Relaxed crystal structures

InGaBi2 (I-42d), relaxed in r2SCAN+rVV10:
{"group": "I-42d", "cell": {"a": 6.527, "c": 12.965}, "sites": [["In", "4a", 0, 0, 0], ["Ga", "4b", 0, 0, 0.5], ["Bi", "8d", 0.2719, 0.25, 0.125]]}

KGaS2 (I-42d), relaxed in r2SCAN+rVV10:
{"group": "I-42d", "cell": {"a": 6.912, "c": 8.224}, "sites": [["K", "4a", 0, 0, 0], ["Ga", "4b", 0, 0, 0.5], ["S", "8d", 0.344, 0.25, 0.125]]}

Hg2InGa (I-42d), relaxed in r2SCAN+rVV10:
{"group": "I-42d", "cell": {"a": 4.226, "c": 21.039}, "sites": [["In", "4a", 0, 0, 0], ["Ga", "4b", 0, 0, 0.5], ["Hg", "8d", 0.2558, 0.25, 0.125]]}

AuGaSe2 (I-42d), relaxed in r2SCAN+rVV10:
{"group": "I-42d", "cell": {"a": 5.888, "c": 11.152}, "sites": [["Au", "4a", 0, 0, 0], ["Ga", "4b", 0, 0, 0.5], ["Se", "8d", 0.2739, 0.25, 0.125]]}

GaSn2Bi (I-42d), relaxed in r2SCAN+rVV10:
{"group": "I-42d", "cell": {"a": 6.417, "c": 12.93}, "sites": [["Bi", "4a", 0, 0, 0], ["Ga", "4b", 0, 0, 0.5], ["Sn", "8d", 0.2905, 0.25, 0.125]]}

GaSn2Bi (I-42d), relaxed in r2SCAN:
{"group": "I-42d", "cell": {"a": 6.454, "c": 12.994}, "sites": [["Bi", "4a", 0, 0, 0], ["Ga", "4b", 0, 0, 0.5], ["Sn", "8d", 0.2903, 0.25, 0.125]]}

CsGaO2 (I-42d), relaxed in r2SCAN+rVV10:
{"group": "I-42d", "cell": {"a": 5.891, "c": 8.067}, "sites": [["Cs", "4a", 0, 0, 0], ["Ga", "4b", 0, 0, 0.5], ["O", "8d", 0.4224, 0.25, 0.125]]}

GaGe3 (I-42d), relaxed in r2SCAN+rVV10:
{"group": "I-42d", "cell": {"a": 5.675, "c": 11.318}, "sites": [["Ge", "4a", 0, 0, 0], ["Ga", "4b", 0, 0, 0.5], ["Ge", "8d", 0.2494, 0.25, 0.125]]}

GaSnBi2 (I-42d), relaxed in r2SCAN+rVV10:
{"group": "I-42d", "cell": {"a": 6.65, "c": 13.295}, "sites": [["Sn", "4a", 0, 0, 0], ["Ga", "4b", 0, 0, 0.5], ["Bi", "8d", 0.277, 0.25, 0.125]]}

ZnSnBi2 (I-42d), relaxed in r2SCAN+rVV10:
{"group": "I-42d", "cell": {"a": 6.466, "c": 13.04}, "sites": [["Sn", "4a", 0, 0, 0], ["Zn", "4b", 0, 0, 0.5], ["Bi", "8d", 0.2781, 0.25, 0.125]]}

TlGaO2 (I-42d), relaxed in r2SCAN+rVV10:
{"group": "I-42d", "cell": {"a": 5.681, "c": 7.785}, "sites": [["Tl", "4a", 0, 0, 0], ["Ga", "4b", 0, 0, 0.5], ["O", "8d", 0.3847, 0.25, 0.125]]}

KGaO2 (I-42d), relaxed in r2SCAN:
{"group": "I-42d", "cell": {"a": 5.644, "c": 7.557}, "sites": [["K", "4a", 0, 0, 0], ["Ga", "4b", 0, 0, 0.5], ["O", "8d", 0.3711, 0.25, 0.125]]}

Ga3I (I-42d), relaxed in r2SCAN+rVV10:
{"group": "I-42d", "cell": {"a": 6.145, "c": 12.454}, "sites": [["I", "4a", 0, 0, 0], ["Ga", "4b", 0, 0, 0.5], ["Ga", "8d", 0.332, 0.25, 0.125]]}
